Relaxed point defects in YZr2N3 (I4/mmm)

Each is one defect in a periodic cell, named by the atoms that it adds and removes. Nearby atoms may have rearranged, and its site needn't be the most stable one. Unless it was free, the lattice is the bulk crystal's, which may come from another functional.

One interstitial N atom (N37Y12Zr24), relaxed in r2SCAN with the lattice free:
73
Lattice="-6.611 6.611 0 -1.66 -8.271 7.0998 1.66 8.2709 7.0999" pbc="T T T"
Zr -1.665 1.677 2.319
Zr -4.918 4.93 2.319
N -6.597 6.609 2.322
N -3.299 -0.012 2.396
Zr -4.953 1.642 2.38
N -6.607 3.296 2.396
N -3.292 3.304 2.399
N 0.024 3.311 2.396
N -3.284 6.619 2.396
Zr -6.597 6.609 4.48
N -1.659 -1.675 4.591
N -1.656 1.669 4.594
N -4.927 4.939 4.594
N -4.924 8.282 4.591
Zr -6.578 0.017 4.744
Zr -3.298 0.012 4.66
N -4.94 1.655 4.655
Zr -6.583 3.297 4.66
Zr -3.292 3.304 4.66
Zr 0 3.311 4.66
N -1.643 4.952 4.655
Zr -3.285 6.595 4.66
Zr -0.005 6.59 4.744
N -6.597 6.609 6.43
Y -1.637 -4.942 7.085
N -3.266 -3.281 7.085
Y -4.927 -1.653 7.085
Y -1.622 -1.638 7.085
N -6.59 0.006 7.085
N -3.259 0.002 7.085
Y -1.631 1.644 7.085
Y -4.933 1.662 7.085
N -6.593 3.336 7.085
N -3.292 3.304 7.085
N 0.01 3.271 7.085
Y -1.65 4.945 7.085
Y -4.952 4.964 7.085
N -3.324 6.606 7.085
N 0.006 6.602 7.085
Y -4.961 8.245 7.085
Y -1.657 8.26 7.085
N -3.317 9.889 7.085
Y -4.946 11.55 7.085
N -6.597 6.609 7.74
Zr -6.578 0.017 9.426
Zr -0.005 6.59 9.426
Zr -3.29 -3.306 9.479
Zr -3.298 0.012 9.509
N -4.94 1.655 9.515
Zr -6.583 3.297 9.509
Zr -3.292 3.304 9.509
Zr 0 3.31 9.509
N -1.643 4.952 9.515
Zr -3.285 6.595 9.509
N -1.659 -1.675 9.578
N -1.656 1.669 9.576
N -4.927 4.939 9.576
N -4.924 8.282 9.579
Zr -6.597 6.609 9.69
N -3.299 -0.012 11.773
Zr -4.953 1.642 11.79
N -6.607 3.296 11.773
N -3.292 3.304 11.77
N 0.024 3.311 11.773
Zr -1.63 4.965 11.79
N -6.597 6.609 11.848
N -3.284 6.619 11.773
Zr -1.665 1.677 11.85
Zr -4.918 4.93 11.85
N -1.644 1.656 14.185
Y -3.292 3.304 14.185
N -4.939 4.951 14.185
Y -6.597 6.609 14.185
